Relaxed structures: Pm-3m ZrRu(100) on Fm-3m HfB12(100)

5 cells of ZrRu(100) on 2 of HfB12(100), with [02-1] along [001]; the film is strained by +1.2% and +1.2% in the plane and −0.3% along its normal. The learned potential PET-MAD placed the film on the substrate, for up to three pairs of terminations. DFT then relaxed up to 6 Å on each side of the interface, with the rest of the substrate held and the rest of the film rigid, and the same atoms of each slab alone.

The interface (72 B, 6 Hf, 20 Ru and 20 Zr atoms), relaxed in r2SCAN+rVV10:
118
Lattice="5.2068 5.2068 0 -5.2068 5.2068 0 0 0 35.84" pbc="T T F"
B -0.274 1.515 6.763
B -1.516 5.48 6.767
B 3.691 5.48 6.767
B -0.274 6.722 6.763
B -0.061 3.142 7.035
B -3.145 5.266 7.033
B 2.062 5.266 7.033
B -0.061 8.348 7.035
Hf -2.518 2.523 7.299
Hf -2.518 7.729 7.299
B -4.203 4.203 7.909
B 1.004 4.203 7.909
B -0.883 4.284 8.006
B -4.282 6.094 8.002
B 0.925 6.094 8.002
B -0.883 9.491 8.006
B -0.818 0.821 8.259
B -0.818 6.028 8.259
B -3.47 3.471 9.277
B -1.682 3.482 9.314
B 1.737 3.471 9.277
B -3.48 6.89 9.313
B 1.727 6.89 9.313
B -1.682 8.689 9.314
B -1.686 1.689 9.419
B -1.686 6.895 9.419
Hf -0.002 0.003 10.61
B -0.817 2.641 10.601
B 0.858 2.616 10.57
B -2.616 4.35 10.571
B 2.59 4.35 10.571
Hf -0.002 5.21 10.61
B -2.641 6.024 10.601
B 2.566 6.024 10.601
B -0.817 7.848 10.601
B 0.858 7.823 10.57
B -1.719 1.719 11.842
B 1.719 1.719 11.842
B -3.487 3.487 11.842
B -1.719 3.487 11.842
B 1.719 3.487 11.842
B 3.487 3.487 11.842
B -1.719 6.926 11.842
B 1.719 6.926 11.842
B -4.306 4.358 13.014
B -0.906 4.358 13.007
B 0.894 6.045 12.997
B -0.868 6.094 13.035
B 4.319 6.055 13.002
B 0.886 0.918 13.062
B 0.875 4.294 13.083
B -0.891 9.506 13.06
Hf -2.588 7.807 14.003
Hf 2.581 7.817 14.011
B 0.115 8.596 14.228
B -0.12 1.78 14.286
B -0.208 3.469 14.266
B -3.404 5.232 14.303
B 3.401 5.233 14.301
B 0.17 6.917 14.255
B -1.738 5.182 14.362
B 1.73 5.269 14.366
B 0.872 4.036 15.474
B -0.885 6.385 15.519
B -0.902 9.417 15.452
B 0.965 9.433 15.513
B 0.907 0.922 15.589
B 4.25 6.131 15.582
B -0.736 4.61 15.795
B 0.713 5.814 15.796
B 1.687 2.656 16.229
B -1.679 7.868 16.217
B -1.873 2.159 16.523
B 1.888 8.235 16.459
B -1.93 3.945 17.033
B 1.9 6.496 17.067
B -0.895 9.031 17.212
B 1.17 1.423 17.301
Ru -0.031 3.354 17.566
Ru -0.012 7.06 17.561
Ru -4.027 4.553 17.724
Ru 3.891 5.825 17.819
Ru 2.609 2.857 18.159
Zr -1.737 5.75 19.108
Zr -2.612 2.684 19.22
Zr 1.479 4.9 19.266
Zr 0.489 1.631 19.631
Zr -0.551 8.935 19.65
Ru -0.592 3.755 20.981
Ru -3.65 4.749 21.049
Ru 0.49 6.844 21.008
Ru 2.55 2.717 21.121
Ru 3.573 5.837 21.067
Zr -2.645 2.695 22.587
Zr 1.505 4.787 22.595
Zr -1.606 5.814 22.556
Zr 0.482 1.66 22.704
Zr -0.576 8.933 22.717
Ru 2.558 2.695 24.258
Ru -0.566 3.737 24.258
Ru -3.69 4.778 24.258
Ru 3.599 5.819 24.258
Ru 0.475 6.861 24.258
Zr 0.479 1.657 25.857
Zr -2.645 2.699 25.857
Zr 1.521 4.781 25.857
Zr -1.604 5.823 25.857
Zr -0.562 8.947 25.857
Ru 2.558 2.693 27.556
Ru -0.566 3.734 27.556
Ru -3.69 4.775 27.556
Ru 3.599 5.817 27.556
Ru 0.475 6.858 27.556
Zr 0.478 1.661 29.058
Zr -2.646 2.703 29.058
Zr 1.519 4.785 29.058
Zr -1.605 5.827 29.058
Zr -0.564 8.951 29.058

The strained slab of Pm-3m ZrRu(100) alone (20 Ru and 20 Zr atoms), relaxed in r2SCAN+rVV10:
40
Lattice="5.2068 5.2068 0 -5.2068 5.2068 0 0 0 25.6" pbc="T T F"
Ru 2.558 2.712 7.333
Ru -0.566 3.753 7.333
Ru -3.69 4.795 7.333
Ru 3.599 5.836 7.333
Ru 0.475 6.877 7.333
Zr 0.476 1.671 8.585
Zr -2.649 2.712 8.585
Zr 1.517 4.795 8.585
Zr -1.607 5.836 8.585
Zr -0.566 8.96 8.585
Ru 2.558 2.712 10.349
Ru -0.566 3.753 10.349
Ru -3.69 4.795 10.349
Ru 3.6 5.836 10.349
Ru 0.475 6.877 10.349
Zr 0.475 1.671 11.846
Zr -2.649 2.712 11.846
Zr 1.517 4.795 11.846
Zr -1.608 5.836 11.846
Zr -0.566 8.96 11.846
Ru 2.558 2.712 13.51
Ru -0.566 3.753 13.51
Ru -3.69 4.794 13.51
Ru 3.599 5.836 13.51
Ru 0.475 6.877 13.51
Zr 0.479 1.674 15.109
Zr -2.645 2.715 15.109
Zr 1.52 4.798 15.109
Zr -1.604 5.839 15.109
Zr -0.562 8.963 15.109
Ru 2.558 2.709 16.808
Ru -0.566 3.75 16.808
Ru -3.69 4.792 16.808
Ru 3.599 5.833 16.808
Ru 0.475 6.875 16.808
Zr 0.478 1.678 18.31
Zr -2.646 2.719 18.31
Zr 1.519 4.802 18.31
Zr -1.605 5.843 18.31
Zr -0.564 8.967 18.31

The interface (72 B, 6 Hf, 20 Ru and 20 Zr atoms), relaxed in r2SCAN+rVV10:
118
Lattice="5.2068 5.2068 0 -5.2068 5.2068 0 0 0 35.84" pbc="T T F"
B -0.274 1.515 6.611
B -1.516 5.48 6.615
B 3.691 5.48 6.615
B -0.274 6.722 6.611
B -0.061 3.142 6.883
B -3.145 5.266 6.881
B 2.062 5.266 6.881
B -0.061 8.348 6.883
Hf -2.518 2.523 7.147
Hf -2.518 7.729 7.147
B -4.203 4.203 7.757
B 1.004 4.203 7.757
B -4.282 6.094 7.85
B 0.925 6.094 7.85
B -0.883 4.284 7.854
B -0.883 9.491 7.854
B -0.818 0.821 8.107
B -0.818 6.028 8.107
B -3.47 3.471 9.125
B 1.737 3.471 9.125
B -1.682 3.482 9.162
B -3.48 6.89 9.161
B 1.727 6.89 9.161
B -1.682 8.689 9.162
B -1.686 1.689 9.267
B -1.686 6.895 9.267
B -0.817 2.641 10.449
B 0.858 2.616 10.418
B -2.616 4.35 10.419
B 2.59 4.35 10.419
B -2.641 6.024 10.449
B 2.566 6.024 10.449
B -0.817 7.848 10.449
B 0.858 7.823 10.418
Hf -0.002 0.003 10.458
Hf -0.002 5.21 10.458
B -1.719 1.719 11.69
B 1.719 1.719 11.69
B -3.487 3.487 11.69
B -1.719 3.487 11.69
B 1.719 3.487 11.69
B 3.487 3.487 11.69
B -1.719 6.926 11.69
B 1.719 6.926 11.69
B -4.292 4.292 12.885
B 0.9 4.322 12.901
B -0.873 4.359 12.859
B -4.337 6.058 12.86
B -0.909 6.116 12.869
B 0.859 6.092 12.892
B 4.31 6.09 12.89
B -0.862 9.533 12.889
Hf -2.559 2.588 13.865
Hf 2.545 2.633 13.867
B -0.016 1.756 14.128
B 0.002 3.447 14.124
B -3.428 5.122 14.134
B -1.769 5.314 14.136
B -0.13 6.98 14.135
B 0.106 8.633 14.133
B 1.764 5.224 14.161
B 3.449 5.202 14.163
B -1.032 4.251 15.28
B -4.177 6.168 15.282
B 0.953 6.322 15.306
B -0.955 9.304 15.313
B 0.637 4.595 15.499
B 4.57 5.82 15.504
B -4.476 4.489 15.645
B -0.73 5.926 15.644
B -1.637 1.637 16.234
B -1.969 3.235 16.247
B 1.635 3.578 16.237
B 1.963 1.978 16.25
B 1.928 7.291 16.315
B -1.934 8.338 16.322
B -3.366 3.696 17.02
B -1.846 6.724 17.023
Zr -0.968 4.566 17.887
Zr -4.245 5.848 17.89
Zr -0.001 7.81 18.025
Zr 2.17 3.584 18.428
Zr 3.029 6.83 18.424
Ru -3.176 3.729 19.693
Ru -2.038 6.686 19.693
Ru -0.004 2.604 19.826
Ru 4.19 4.669 19.821
Ru 1.012 5.749 19.819
Zr -1.048 4.678 21.332
Zr -4.165 5.737 21.333
Zr -0.003 7.811 21.371
Zr 2.087 3.642 21.488
Zr 3.113 6.775 21.486
Ru -0.003 2.604 22.991
Ru -3.129 3.658 22.958
Ru 4.169 4.685 22.993
Ru 1.031 5.73 22.993
Ru -2.084 6.756 22.958
Zr 2.08 3.646 24.645
Zr -1.044 4.687 24.645
Zr -4.169 5.729 24.645
Zr 3.121 6.77 24.645
Zr -0.003 7.811 24.645
Ru -0.004 2.6 26.178
Ru -3.128 3.641 26.178
Ru 4.162 4.683 26.178
Ru 1.037 5.724 26.178
Ru -2.087 6.765 26.178
Zr 2.08 3.639 27.949
Zr -1.044 4.681 27.949
Zr -4.168 5.722 27.949
Zr 3.122 6.764 27.949
Zr -0.002 7.805 27.949
Ru -0.002 2.596 29.209
Ru -3.126 3.637 29.209
Ru 4.163 4.678 29.209
Ru 1.039 5.72 29.209
Ru -2.085 6.761 29.209

The strained slab of Pm-3m ZrRu(100) alone (20 Ru and 20 Zr atoms), relaxed in r2SCAN+rVV10:
40
Lattice="5.2068 5.2068 0 -5.2068 5.2068 0 0 0 25.6" pbc="T T F"
Zr 2.076 3.648 7.331
Zr -1.05 4.689 7.333
Zr -4.173 5.734 7.33
Zr 3.117 6.772 7.332
Zr -0.007 7.816 7.332
Ru -0.006 2.615 8.802
Ru -3.129 3.655 8.801
Ru 4.16 4.696 8.802
Ru 1.036 5.738 8.802
Ru -2.087 6.779 8.8
Zr 2.078 3.657 10.522
Zr -1.046 4.698 10.523
Zr -4.17 5.739 10.521
Zr 3.119 6.781 10.522
Zr -0.005 7.822 10.522
Ru -0.005 2.613 12.063
Ru -3.129 3.654 12.063
Ru 4.16 4.696 12.063
Ru 1.036 5.736 12.063
Ru -2.088 6.778 12.063
Zr 2.078 3.653 13.75
Zr -1.047 4.695 13.75
Zr -4.171 5.736 13.75
Zr 3.119 6.777 13.75
Zr -0.005 7.819 13.75
Ru -0.006 2.607 15.282
Ru -3.13 3.649 15.282
Ru 4.16 4.69 15.282
Ru 1.035 5.731 15.282
Ru -2.089 6.773 15.282
Zr 2.078 3.647 17.053
Zr -1.046 4.688 17.053
Zr -4.17 5.729 17.053
Zr 3.12 6.771 17.053
Zr -0.005 7.812 17.053
Ru -0.004 2.603 18.313
Ru -3.128 3.644 18.313
Ru 4.161 4.686 18.313
Ru 1.037 5.727 18.313
Ru -2.087 6.768 18.313

The interface (72 B, 6 Hf, 20 Ru and 20 Zr atoms), relaxed in r2SCAN+rVV10:
118
Lattice="5.2068 5.2068 0 -5.2068 5.2068 0 0 0 35.84" pbc="T T F"
B -0.987 4.213 6.604
B -4.209 6.199 6.608
B 0.997 6.199 6.608
B -0.987 9.42 6.604
B -0.585 0.585 6.702
B -4.619 4.624 6.689
B 0.588 4.624 6.689
B -0.585 5.792 6.702
B -1.954 3.252 7.443
B -3.246 7.164 7.444
B 1.96 7.164 7.444
B -1.954 8.459 7.443
B -1.571 1.574 7.665
B -3.631 3.632 7.654
B 1.576 3.632 7.654
B -1.571 6.781 7.665
B -0.842 2.642 8.854
B 0.848 2.566 8.855
B -2.57 4.362 8.854
B 2.637 4.362 8.854
B -2.646 6.051 8.855
B 2.561 6.051 8.855
B -0.842 7.849 8.854
B 0.848 7.772 8.855
Hf 0.002 5.203 9.109
Hf 0.002 10.409 9.109
B -1.727 1.729 10.119
B 1.711 1.711 10.122
B -3.475 3.478 10.125
B -1.708 3.498 10.119
B 1.732 3.478 10.125
B 3.499 3.498 10.119
B -1.727 6.935 10.119
B 1.711 6.918 10.122
B -0.884 0.884 11.323
B 0.884 0.884 11.323
B -4.323 4.323 11.323
B -0.884 4.323 11.323
B 0.884 4.323 11.323
B 4.323 4.323 11.323
B -0.884 6.091 11.323
B 0.884 6.091 11.323
B 0.01 7.007 12.534
Hf -2.633 7.746 12.464
B -0.034 1.772 12.575
Hf -2.606 2.635 12.569
B 0.027 3.431 12.567
B -3.43 5.202 12.556
B -1.776 5.199 12.552
B 1.799 5.184 12.564
B 3.468 5.158 12.627
B -0.045 8.671 12.603
B -0.91 6.147 13.737
B 0.917 0.92 13.779
B -4.293 4.334 13.812
B -0.861 4.322 13.788
B 0.936 4.305 13.817
B 0.872 6.09 13.766
B -0.867 0.885 13.879
B -0.844 9.536 13.963
B 1.673 6.945 14.942
B -1.701 7.054 14.932
B -3.511 3.515 15.049
B -1.696 3.483 14.988
B -3.462 6.949 15.015
B 1.75 3.553 15.127
B 3.465 6.868 15.096
B -1.579 8.786 15.375
Hf -0.065 5.191 15.896
Hf -4.902 5.295 15.984
B -2.408 6.049 16.133
B 0.809 2.61 16.217
B -2.483 4.321 16.253
B 2.598 4.494 16.448
B 0.908 7.567 16.352
B -1.234 2.645 16.455
B 2.388 6.443 16.452
B -0.908 7.426 16.456
Ru -0.988 9.096 17.838
Ru -2.844 2.886 18.038
Ru 0.157 2.127 18.1
Ru 1.512 5.156 18.116
Ru -1.912 6.158 18.182
Zr -3.971 5.06 19.425
Zr 2.315 2.983 19.542
Zr -0.796 4.091 19.534
Zr 0.211 7.14 19.488
Zr 3.411 6.115 19.566
Ru -0.792 9.215 21.147
Ru 0.249 1.933 21.186
Ru -2.897 2.977 21.167
Ru 1.275 5.064 21.192
Ru -1.857 6.089 21.212
Zr -3.926 5.04 22.731
Zr 2.319 2.955 22.77
Zr -0.806 4.005 22.765
Zr 3.366 6.087 22.772
Zr 0.24 7.128 22.753
Ru 0.241 1.917 24.386
Ru -2.883 2.958 24.386
Ru 1.282 5.041 24.386
Ru -1.842 6.082 24.386
Ru -0.801 9.206 24.386
Zr 2.327 2.961 25.985
Zr -0.797 4.002 25.985
Zr -3.921 5.044 25.985
Zr 3.369 6.085 25.985
Zr 0.245 7.127 25.985
Ru 0.241 1.914 27.683
Ru -2.884 2.955 27.683
Ru 1.282 5.038 27.683
Ru -1.842 6.079 27.683
Ru -0.801 9.203 27.683
Zr 2.326 2.965 29.186
Zr -0.798 4.007 29.186
Zr -3.922 5.048 29.186
Zr 3.367 6.089 29.186
Zr 0.243 7.131 29.186
